Relaxed point defects in CsBe4B3O9 (Pnma)

Each is one defect in a periodic cell, named by the atoms that it adds and removes. Nearby atoms may have rearranged, and its site needn't be the most stable one. Unless it was free, the lattice is the bulk crystal's, which may come from another functional.

One O vacancy (B24Be32Cs8O71), relaxed in r2SCAN:
135
Lattice="-8.3861 0 6.4604 -8.3861 0 -6.4604 -16.7721 -13.3715 0" pbc="T T T"
O -18.512 -8.199 -5.93
Be -14.542 -4.886 -5.711
B -12.218 -3.358 -5.291
O -10.579 -0.766 -5.323
B -18.246 -7.112 -5.197
O -10.979 -3.344 -4.687
B -22.422 -12.93 -4.456
O -14.782 -5.932 -4.466
O -25.621 -12.898 -4.272
O -17.227 -7.138 -4.251
Cs -20.266 -10.021 -4.227
O -17.019 -4.533 -4.173
O -8.65 -2.133 -4.152
Be -10.308 -1.889 -4.163
Be -16.245 -5.909 -3.825
Be -7.88 -0.751 -3.804
O -22.67 -11.854 -3.695
O -10.897 -1.461 -2.766
Be -25.693 -12.54 -2.672
O -19.242 -5.197 -2.746
O -10.889 -5.159 -2.706
Be -17.275 -7.461 -2.65
Be -23.264 -11.42 -2.297
O -24.918 -11.149 -2.327
O -16.513 -8.845 -2.305
Be -14.87 -8.579 -2.292
O -24.899 -8.788 -2.201
Be -23.255 -8.521 -2.235
O -16.296 -6.221 -2.212
Cs -13.32 -3.337 -2.227
O -7.956 -0.399 -2.204
O -27.179 -12.57 -2.08
O -18.773 -12.588 -2.087
B -25.545 -9.977 -1.995
B -17.148 -10.021 -2.018
O -18.741 -7.446 -2.031
B -19.475 -6.261 -1.965
B -11.135 -0.39 -1.996
B -11.134 -6.23 -1.938
O -22.595 -9.983 -1.729
O -26.804 -9.998 -1.449
O -18.387 -10.013 -1.43
B -6.935 -0.381 -1.262
O -22.983 -12.563 -1.155
B -21.339 -10.001 -1.176
B -15.318 -6.26 -1.222
B -15.313 -0.412 -1.236
O -14.602 -7.457 -1.125
O -22.937 -7.375 -1.088
O -3.753 -0.433 -1.062
O -20.47 -6.229 -0.999
O -12.17 -6.214 -1.01
Cs -17.47 -3.334 -1.024
Cs -9.106 -3.297 -1.041
O -12.136 -0.428 -1.027
Be -19.066 -11.456 -0.93
Be -27.457 -11.447 -0.916
O -29.107 -11.189 -0.898
O -20.713 -11.192 -0.925
O -20.689 -8.835 -0.873
O -12.346 -8.833 -0.902
Be -19.026 -8.567 -0.867
Be -29.877 -12.572 -0.554
Be -21.49 -12.571 -0.582
Be -13.121 -7.458 -0.539
Be -21.451 -7.449 -0.529
O -15.066 -1.483 -0.471
O -6.672 -1.472 -0.533
O -15.084 -5.196 -0.442
O -26.854 -11.874 0.476
O -18.49 -11.871 0.469
O -18.413 -8.144 0.541
Be -3.677 -0.787 0.54
Be -20.406 -5.898 0.599
Be -12.076 -5.892 0.595
Be -12.053 -0.77 0.577
O -21.237 -4.534 0.86
O -12.836 -4.505 0.94
O -4.451 -2.176 0.866
O -12.825 -2.149 0.93
Be -14.478 -1.884 0.935
Be -6.099 -1.923 0.857
O -21.413 -12.929 1.018
Cs -24.451 -10.013 1.047
Cs -16.053 -10 1.05
Be -14.488 -4.767 0.954
O -29.791 -12.906 1.052
O -21.353 -7.139 1.079
O -13.047 -7.118 1.066
O -10.56 -0.769 1.148
B -26.602 -12.951 1.231
B -18.241 -12.943 1.228
O -18.932 -5.896 1.216
O -10.584 -5.921 1.167
B -12.193 -3.33 1.21
B -18.188 -7.075 1.325
O -6.8 -3.397 1.289
O -15.146 -3.319 1.481
O -10.938 -3.339 1.768
B -22.419 -12.979 1.979
B -22.402 -7.1 1.991
B -14.042 -7.072 2.041
B -8.002 -3.367 1.957
O -6.371 -0.805 2.044
O -14.76 -5.876 2.131
B -16.392 -3.312 2.056
O -14.773 -0.743 2.079
O -25.587 -12.93 2.184
Cs -20.257 -10.031 2.219
O -17.2 -7.082 2.316
Be -10.28 -4.785 2.307
O -8.609 -2.182 2.287
Be -10.266 -1.903 2.298
Be -18.673 -4.757 2.353
O -17.017 -4.482 2.388
Be -7.849 -0.798 2.646
O -22.67 -11.919 2.759
O -22.656 -8.152 2.779
O -14.288 -8.136 2.813
Be -16.223 -5.843 2.774
O -10.853 -1.483 3.7
Be -25.67 -12.586 3.787
Be -17.261 -7.39 3.931
O -24.909 -11.2 4.138
Be -23.258 -11.472 4.153
Cs -13.266 -3.358 4.243
O -7.925 -0.449 4.252
O -16.264 -6.123 4.423
O -18.759 -7.398 4.477
B -11.117 -0.405 4.453
O -22.599 -10.026 4.688
O -22.978 -12.59 5.319
B -21.357 -10.015 5.27
B -15.243 -6.146 5.408
Be -19.082 -8.572 5.575

One interstitial Cu atom (B24Be32Cs8CuO72, net moment 1 μB), relaxed in r2SCAN with the lattice free:
137
Lattice="-8.4189 0.0042 -6.5447 8.4036 0.0002 -6.5251 -0.0196 -13.3217 -19.6005" pbc="T T T"
O -0.525 -12.852 -30.446
Be -0.53 -12.533 -28.833
O 0.23 -11.157 -28.485
O -1.968 -12.559 -28.157
O 2.177 -12.582 -27.399
Be -2.308 -11.411 -27.032
Be 3.639 -12.544 -26.771
Be -4.733 -12.545 -26.725
O -1.765 -11.817 -25.613
O 3.697 -12.821 -25.182
O -4.699 -12.853 -25.114
Cs 0.679 -10.014 -25.115
B 6.891 -12.885 -24.867
B -1.521 -12.877 -24.829
B -5.727 -12.882 -24.179
B 2.755 -12.91 -24.103
O -0.517 -12.84 -23.874
Cs -3.533 -9.977 -23.913
Cs 4.847 -10.028 -23.909
O -5.974 -11.816 -23.408
O 2.377 -11.777 -23.43
Be -0.522 -12.557 -22.267
Be -0.545 -7.45 -22.291
Be -6.527 -11.421 -21.987
Be 1.899 -11.433 -21.976
Be 1.891 -8.567 -21.952
O 0.24 -11.181 -21.89
O 0.233 -8.825 -21.942
O 0.431 -6.212 -21.84
O -1.996 -12.593 -21.651
O -2.021 -7.429 -21.673
B -0.399 -10.002 -21.638
O -5.855 -9.989 -21.439
O 2.571 -9.996 -21.409
O -1.652 -9.995 -21.074
O 6.776 -9.988 -21.046
B -4.608 -9.995 -20.861
B 1.444 -6.245 -20.882
O 2.226 -12.582 -20.831
B 3.814 -9.995 -20.827
O 2.186 -7.425 -20.808
O -3.971 -11.176 -20.61
Be -2.321 -11.434 -20.541
O 4.455 -11.171 -20.539
O -3.979 -8.821 -20.541
O 4.444 -8.816 -20.53
Be -2.32 -8.566 -20.525
Be 6.099 -8.552 -20.515
Be -4.759 -7.448 -20.191
Be 3.663 -7.438 -20.191
O -1.758 -11.823 -19.116
O -1.74 -8.153 -19.114
O 6.677 -8.138 -19.106
Cs 0.674 -9.985 -18.583
O -4.706 -7.115 -18.585
O 3.716 -7.109 -18.58
O -2.24 -5.906 -18.41
B -1.5 -7.089 -18.336
B -5.703 -7.085 -17.61
B 2.711 -7.076 -17.616
B 0.345 -3.324 -17.585
O 1.972 -5.89 -17.542
O -0.489 -7.116 -17.374
O 7.919 -7.112 -17.355
Be -1.937 -4.768 -17.266
O -0.28 -4.505 -17.279
Be 0.494 -5.882 -16.93
O -5.939 -8.15 -16.836
O 2.473 -8.137 -16.835
O -2.51 -5.176 -15.854
Be -0.542 -7.439 -15.763
O 5.892 -5.19 -15.842
O 0.239 -8.811 -15.417
Be 1.893 -8.558 -15.428
O 0.445 -6.205 -15.313
Cs 3.397 -3.603 -15.285
B -0.39 -9.988 -15.116
O -2.012 -7.421 -15.141
B 5.66 -6.254 -15.059
B -2.75 -6.238 -15.072
O 2.187 -7.431 -14.272
B 1.43 -6.261 -14.329
O -3.757 -6.201 -14.108
O 4.65 -6.217 -14.095
Cs -0.717 -3.319 -14.123
O -6.719 -5.18 -13.581
O 1.742 -1.517 -13.613
O 1.651 -5.211 -13.523
Be -3.702 -5.878 -12.499
Be 4.704 -5.893 -12.48
Be -6.144 -4.76 -12.177
O -4.485 -4.496 -12.154
O -4.492 -2.138 -12.16
Be 2.278 -1.894 -12.178
Be 2.264 -4.778 -12.132
O 3.925 -4.509 -12.148
O 3.928 -2.152 -12.104
O -2.227 -5.893 -11.877
B -3.858 -3.316 -11.862
O -2.242 -0.751 -11.889
B -1.487 -7.078 -11.8
B 4.561 -3.334 -11.841
O -6.821 -3.323 -11.658
O 1.601 -3.331 -11.618
O -2.617 -3.32 -11.263
O 5.808 -3.34 -11.266
O 1.952 -0.741 -11.055
O 1.984 -5.9 -10.977
B 0.356 -3.33 -11.043
O -0.285 -2.147 -10.782
Be -1.915 -1.899 -10.761
Be -1.935 -4.767 -10.726
O -0.277 -4.501 -10.728
Be 6.483 -1.904 -10.709
Be 0.5 -5.885 -10.377
Be 0.489 -0.766 -10.429
Cu -4.322 -0.758 -9.891
O -2.484 -1.492 -9.296
O 5.922 -1.517 -9.291
Cs 3.499 -3.359 -8.787
O 0.448 -0.465 -8.824
B -2.708 -0.39 -8.493
B 5.677 -0.445 -8.526
B -6.898 -0.449 -7.87
B 1.471 -0.448 -7.879
Cs -0.712 -3.355 -7.573
O 4.647 -0.47 -7.592
O -3.677 -0.461 -7.495
O 1.726 -1.537 -7.14
Be 4.698 -0.745 -5.989
Be -3.691 -0.773 -5.903
Be 2.246 -1.882 -5.691
O -2.229 -0.746 -5.292
O 1.884 -0.717 -4.638
O -0.278 -2.156 -4.226
Be 0.496 -0.762 -3.903
O 0.502 -0.475 -2.277

One interstitial H atom (B24Be32Cs8HO72, charge +1), loosely relaxed in r2SCAN:
137
Lattice="-8.3861 0 6.4604 -8.3861 0 -6.4604 0 -13.3715 0" pbc="T T T"
Cs -7.668 -10.109 -5.476
B -9.826 -12.984 -5.24
B -9.888 -7.133 -5.224
O -6.712 -3.345 -4.991
O -6.35 -5.934 -4.402
B -7.967 -3.353 -4.447
O -6.359 -0.785 -4.361
O -8.821 -12.952 -4.271
O -8.808 -7.173 -4.315
O -8.601 -4.561 -4.239
Be -10.279 -1.915 -4.154
Be -10.249 -4.781 -4.117
O -8.617 -2.201 -4.11
Be -7.854 -5.938 -4.042
O -5.886 -8.202 -3.757
Be -7.846 -0.8 -3.785
O -5.876 -11.891 -3.683
Be -8.968 -7.596 -2.771
O -10.897 -1.472 -2.783
Be -8.909 -12.599 -2.671
O -10.533 -5.175 -2.575
O -8.136 -8.863 -2.36
Be -6.479 -8.614 -2.366
Be -6.487 -11.477 -2.301
O -8.137 -11.22 -2.327
O -8.051 -6.209 -2.171
Cs -13.286 -3.313 -2.198
Cs -4.887 -3.3 -2.206
O -7.934 -0.454 -2.176
O -10.399 -12.592 -2.096
O -10.408 -7.511 -2.14
B -8.769 -10.049 -2.042
B -11.042 -6.278 -1.958
B -2.745 -6.26 -2.001
H -8.815 -5.569 -2.045
B -11.145 -0.398 -2.018
B -2.757 -0.403 -1.998
O -14.222 -10.025 -1.755
O -5.85 -10.021 -1.771
O -10.013 -10.039 -1.471
O -6.219 -7.393 -1.254
B -12.966 -10.029 -1.203
B -4.595 -10.021 -1.209
O -14.573 -7.445 -1.165
B -6.946 -6.238 -1.189
B -6.925 -0.405 -1.21
O -14.6 -12.588 -1.125
O -6.206 -12.584 -1.127
O -12.101 -6.227 -1.082
O -3.969 -8.831 -0.961
O -3.743 -6.221 -1.024
O -12.14 -0.443 -1.045
O -3.759 -0.441 -1.03
Be -10.683 -11.477 -0.928
Be -2.306 -11.469 -0.922
O -12.333 -11.206 -0.912
O -3.962 -11.191 -0.893
O -12.323 -8.85 -0.93
Be -10.681 -8.62 -0.935
Be -2.32 -8.593 -0.948
Cs -9.148 -2.998 -0.887
Be -13.109 -12.583 -0.56
Be -13.087 -7.47 -0.6
Be -4.724 -7.455 -0.608
Be -4.719 -12.58 -0.542
O -15.064 -5.192 -0.47
O -15.072 -1.485 -0.456
O -6.786 -5.172 -0.436
O -6.672 -1.473 -0.439
O -10.059 -8.151 0.426
O -10.076 -11.887 0.461
O -1.7 -11.908 0.465
O -1.749 -8.18 0.461
Be -12.026 -5.889 0.551
Be -3.708 -5.915 0.589
Be -12.047 -0.775 0.568
Be -3.659 -0.794 0.572
Be -14.437 -4.769 0.902
O -12.801 -4.52 0.899
O -4.463 -4.532 0.934
O -12.809 -2.16 0.91
O -4.424 -2.179 0.929
Be -14.457 -1.894 0.929
O -13.013 -12.923 1.046
Cs -7.675 -10.064 1.027
O -12.984 -7.132 1.008
O -4.704 -7.147 0.992
Be -6.113 -4.767 0.968
Be -6.075 -1.895 0.956
O -4.623 -12.932 1.062
O -10.545 -5.899 1.126
O -10.555 -0.777 1.143
O -2.161 -0.811 1.127
B -9.826 -12.954 1.232
B -9.821 -7.095 1.219
B -3.81 -3.362 1.226
B -12.179 -3.337 1.204
O -2.259 -5.962 1.272
O -6.742 -3.335 1.496
O -2.566 -3.382 1.821
O -10.933 -3.337 1.776
B -14.015 -12.963 2.013
B -5.632 -12.96 2.025
B -13.995 -7.127 1.956
B -5.681 -7.12 1.987
O -6.39 -5.917 2.093
B -7.997 -3.337 2.058
O -6.362 -0.78 2.118
O -8.824 -12.918 2.197
Cs -11.846 -10.051 2.212
Cs -3.511 -10.074 2.208
O -8.83 -7.136 2.195
Be -10.277 -4.779 2.304
O -8.63 -4.516 2.334
O -8.631 -2.157 2.335
Be -10.284 -1.893 2.322
Be -7.872 -5.899 2.681
Be -7.856 -0.777 2.685
O -5.887 -11.885 2.782
O -5.911 -8.19 2.753
O -10.895 -5.194 3.687
O -10.898 -1.478 3.7
Be -8.923 -12.58 3.806
Be -8.92 -7.473 3.804
Be -6.496 -11.467 4.17
O -8.148 -11.203 4.152
O -8.149 -8.845 4.162
Be -6.497 -8.591 4.157
O -7.957 -6.237 4.282
O -7.955 -0.44 4.288
O -10.417 -12.584 4.369
B -8.784 -10.026 4.437
O -10.408 -7.453 4.377
O -10.041 -10.027 4.995
B -6.931 -6.263 5.222
B -6.944 -0.408 5.246
Cs -9.107 -3.318 5.44

One interstitial H atom (B24Be32Cs8HO72, charge -1), relaxed in r2SCAN:
137
Lattice="-8.3861 0 6.4604 -8.3861 0 -6.4604 0 -13.3715 0" pbc="T T T"
Cs -7.754 -10.027 -5.387
B -9.831 -12.956 -5.226
B -9.83 -7.098 -5.227
O -6.724 -3.342 -4.999
O -6.355 -5.91 -4.382
B -7.975 -3.342 -4.436
O -6.357 -0.772 -4.388
O -8.814 -12.928 -4.274
O -8.813 -7.126 -4.274
Be -10.263 -4.778 -4.161
O -8.61 -4.519 -4.151
O -8.611 -2.163 -4.156
Be -10.263 -1.906 -4.162
Be -7.838 -5.902 -3.805
Be -7.839 -0.78 -3.809
O -5.859 -11.898 -3.674
O -5.859 -8.158 -3.672
O -10.864 -5.177 -2.769
O -10.861 -1.508 -2.769
Be -8.899 -12.587 -2.663
Be -8.9 -7.47 -2.663
Be -6.476 -11.468 -2.301
O -8.123 -11.209 -2.32
O -8.124 -8.847 -2.321
Be -6.478 -8.587 -2.299
O -7.927 -6.231 -2.196
Cs -13.279 -3.343 -2.21
Cs -4.896 -3.343 -2.221
O -7.924 -0.454 -2.2
O -10.377 -12.619 -2.093
O -10.381 -7.439 -2.097
B -8.76 -10.028 -2.031
B -11.115 -6.256 -2.004
B -2.738 -6.269 -2.001
B -11.112 -0.43 -2.003
B -2.737 -0.414 -2.002
O -14.223 -10.028 -1.819
O -5.831 -10.028 -1.748
O -10.005 -10.028 -1.475
O -14.57 -12.605 -1.164
B -4.578 -10.027 -1.187
O -14.571 -7.452 -1.159
B -6.926 -6.264 -1.23
B -6.923 -0.421 -1.233
O -6.201 -12.6 -1.133
O -6.203 -7.456 -1.13
O -12.302 -11.235 -0.968
O -12.303 -8.823 -0.959
O -12.123 -6.215 -1.047
O -3.748 -6.232 -1.04
Cs -9.096 -3.342 -1.019
O -12.122 -0.471 -1.048
O -3.747 -0.452 -1.041
Be -10.721 -11.456 -0.949
Be -2.295 -11.462 -0.915
O -3.945 -11.208 -0.909
O -3.945 -8.847 -0.908
Be -10.723 -8.6 -0.95
Be -2.295 -8.593 -0.915
B -13.121 -10.031 -0.824
Be -4.712 -12.584 -0.559
Be -13.067 -12.55 -0.584
Be -13.068 -7.508 -0.58
Be -4.713 -7.471 -0.558
O -15.063 -5.192 -0.473
O -6.674 -5.185 -0.473
O -15.061 -1.494 -0.477
O -6.673 -1.499 -0.474
H -13.632 -10.035 0.308
O -10.052 -11.89 0.44
O -10.049 -8.163 0.437
O -1.713 -11.889 0.477
O -1.712 -8.166 0.477
Be -12.038 -5.905 0.555
Be -3.656 -5.899 0.568
Be -12.039 -0.778 0.554
Be -3.657 -0.784 0.568
Be -14.457 -4.789 0.918
Be -6.078 -4.778 0.925
O -12.807 -4.52 0.911
O -4.425 -4.518 0.912
O -12.807 -2.164 0.911
O -4.425 -2.166 0.912
Be -14.457 -1.895 0.915
Be -6.079 -1.905 0.924
O -12.994 -12.93 1.041
O -4.626 -12.936 1.039
Cs -7.675 -10.027 1.027
O -12.994 -7.124 1.044
O -4.625 -7.119 1.041
O -10.546 -5.904 1.133
O -2.168 -5.901 1.144
O -10.547 -0.779 1.132
O -2.17 -0.781 1.145
B -9.817 -12.953 1.212
B -9.816 -7.101 1.212
B -12.175 -3.342 1.193
B -3.787 -3.342 1.192
O -6.735 -3.342 1.465
O -2.531 -3.342 1.746
O -10.923 -3.342 1.76
B -13.999 -12.952 1.997
B -5.646 -12.958 1.992
B -13.999 -7.103 2.001
B -5.644 -7.096 1.995
B -7.987 -3.342 2.032
O -6.364 -5.895 2.081
O -6.366 -0.788 2.079
O -8.821 -12.929 2.19
Cs -11.805 -10.025 2.218
O -8.82 -7.126 2.19
Be -10.271 -4.788 2.296
O -8.62 -4.52 2.317
O -8.621 -2.164 2.315
Be -10.271 -1.896 2.295
Cs -3.548 -10.028 2.394
O -5.923 -11.889 2.734
O -5.92 -8.165 2.738
Be -7.849 -5.903 2.668
Be -7.85 -0.78 2.666
O -10.877 -5.198 3.69
O -10.876 -1.485 3.689
Be -8.901 -12.58 3.798
Be -8.901 -7.475 3.798
O -8.15 -11.208 4.142
O -8.149 -8.848 4.141
Be -6.454 -11.419 4.161
Be -6.453 -8.636 4.164
O -7.938 -6.233 4.27
O -7.939 -0.452 4.269
O -10.392 -12.599 4.384
B -8.772 -10.028 4.434
O -10.392 -7.456 4.384
O -10.022 -10.027 5.016
B -6.916 -6.275 5.224
B -6.915 -0.411 5.22
Cs -9.081 -3.342 5.433

One interstitial H atom (B24Be32Cs8HO72, atomic moments summing to 0.6 μB), loosely relaxed in r2SCAN:
137
Lattice="-8.3861 0 6.4604 -8.3861 0 -6.4604 0 -13.3715 0" pbc="T T T"
Cs -7.84 -10.028 -5.372
B -9.829 -12.958 -5.23
B -9.828 -7.098 -5.23
O -6.722 -3.342 -4.989
O -6.356 -5.919 -4.377
B -7.978 -3.342 -4.434
O -6.357 -0.765 -4.378
O -8.816 -12.923 -4.273
O -8.815 -7.133 -4.273
Be -10.265 -4.779 -4.163
O -8.613 -4.521 -4.152
O -8.613 -2.163 -4.152
Be -10.265 -1.905 -4.163
Be -7.843 -5.901 -3.801
Be -7.844 -0.783 -3.801
O -5.871 -11.872 -3.701
O -5.87 -8.183 -3.7
O -10.865 -5.19 -2.77
O -10.864 -1.494 -2.769
Be -8.898 -12.59 -2.664
Be -8.899 -7.465 -2.664
Be -6.477 -11.468 -2.306
O -8.13 -11.208 -2.317
O -8.13 -8.848 -2.317
Be -6.477 -8.587 -2.306
O -7.932 -6.233 -2.193
Cs -13.279 -3.343 -2.216
Cs -4.891 -3.343 -2.212
O -7.931 -0.452 -2.194
O -10.382 -12.604 -2.083
O -10.383 -7.451 -2.084
B -8.761 -10.028 -2.028
B -11.116 -6.261 -2.004
B -2.74 -6.269 -2.004
B -11.115 -0.423 -2.004
B -2.739 -0.415 -2.003
O -14.222 -10.028 -1.796
O -5.83 -10.028 -1.758
O -10.012 -10.028 -1.467
B -4.578 -10.027 -1.193
B -6.927 -6.266 -1.228
B -6.926 -0.418 -1.229
O -14.58 -12.595 -1.145
O -6.197 -12.598 -1.146
B -12.996 -10.028 -1.111
O -14.581 -7.46 -1.145
O -6.198 -7.458 -1.145
O -12.311 -11.228 -0.95
O -12.125 -6.224 -1.044
O -3.747 -6.234 -1.041
Cs -9.085 -3.343 -1.017
O -12.124 -0.461 -1.044
O -3.746 -0.45 -1.041
Be -10.666 -11.469 -0.931
Be -2.296 -11.468 -0.92
O -3.945 -11.207 -0.912
O -12.311 -8.828 -0.949
O -3.945 -8.848 -0.912
Be -10.666 -8.586 -0.931
Be -2.296 -8.587 -0.921
Be -13.087 -12.596 -0.576
Be -4.713 -12.588 -0.564
Be -13.088 -7.46 -0.576
Be -4.713 -7.468 -0.564
O -15.063 -5.198 -0.462
O -6.678 -5.195 -0.463
O -15.062 -1.486 -0.463
O -6.677 -1.489 -0.464
H -13.645 -10.03 0.227
O -10.07 -11.879 0.467
O -1.703 -11.884 0.473
O -10.068 -8.176 0.466
O -1.702 -8.171 0.472
Be -12.038 -5.9 0.566
Be -3.657 -5.899 0.566
Be -12.038 -0.784 0.566
Be -3.657 -0.785 0.567
Be -14.458 -4.786 0.93
Be -6.076 -4.781 0.93
O -12.809 -4.521 0.917
O -4.425 -4.52 0.916
O -12.809 -2.163 0.918
O -4.425 -2.164 0.916
Be -14.458 -1.899 0.929
Be -6.076 -1.903 0.929
O -13.001 -12.916 1.034
O -4.624 -12.924 1.042
Cs -7.661 -10.027 1.017
O -13 -7.14 1.035
O -4.624 -7.131 1.043
O -10.55 -5.911 1.139
O -2.168 -5.906 1.14
O -10.551 -0.772 1.14
O -2.168 -0.778 1.141
B -9.821 -12.953 1.229
B -9.82 -7.102 1.228
B -12.175 -3.342 1.201
B -3.789 -3.342 1.198
O -6.732 -3.342 1.468
O -10.922 -3.342 1.762
O -2.533 -3.342 1.753
B -5.635 -12.957 2
B -14.01 -12.946 1.995
B -14.009 -7.11 1.996
B -5.634 -7.098 2.001
B -7.985 -3.342 2.031
O -6.362 -5.906 2.09
O -6.363 -0.777 2.089
O -8.817 -12.921 2.194
O -8.816 -7.135 2.193
Cs -11.773 -10.025 2.282
Cs -3.505 -10.026 2.265
Be -10.268 -4.784 2.3
O -8.618 -4.521 2.316
O -8.619 -2.164 2.316
Be -10.268 -1.901 2.301
Be -7.85 -5.9 2.667
Be -7.85 -0.784 2.666
O -5.895 -11.884 2.759
O -5.894 -8.172 2.759
O -10.876 -5.199 3.69
O -10.875 -1.485 3.691
Be -8.908 -12.588 3.801
Be -8.908 -7.468 3.801
Be -6.489 -11.473 4.153
O -8.141 -11.208 4.151
O -8.141 -8.847 4.151
Be -6.489 -8.583 4.154
O -7.938 -6.236 4.274
O -7.938 -0.448 4.274
O -10.396 -12.594 4.377
B -8.768 -10.028 4.441
O -10.397 -7.462 4.376
O -10.021 -10.028 5.006
B -6.928 -6.27 5.234
B -6.928 -0.414 5.234
Cs -9.092 -3.343 5.439
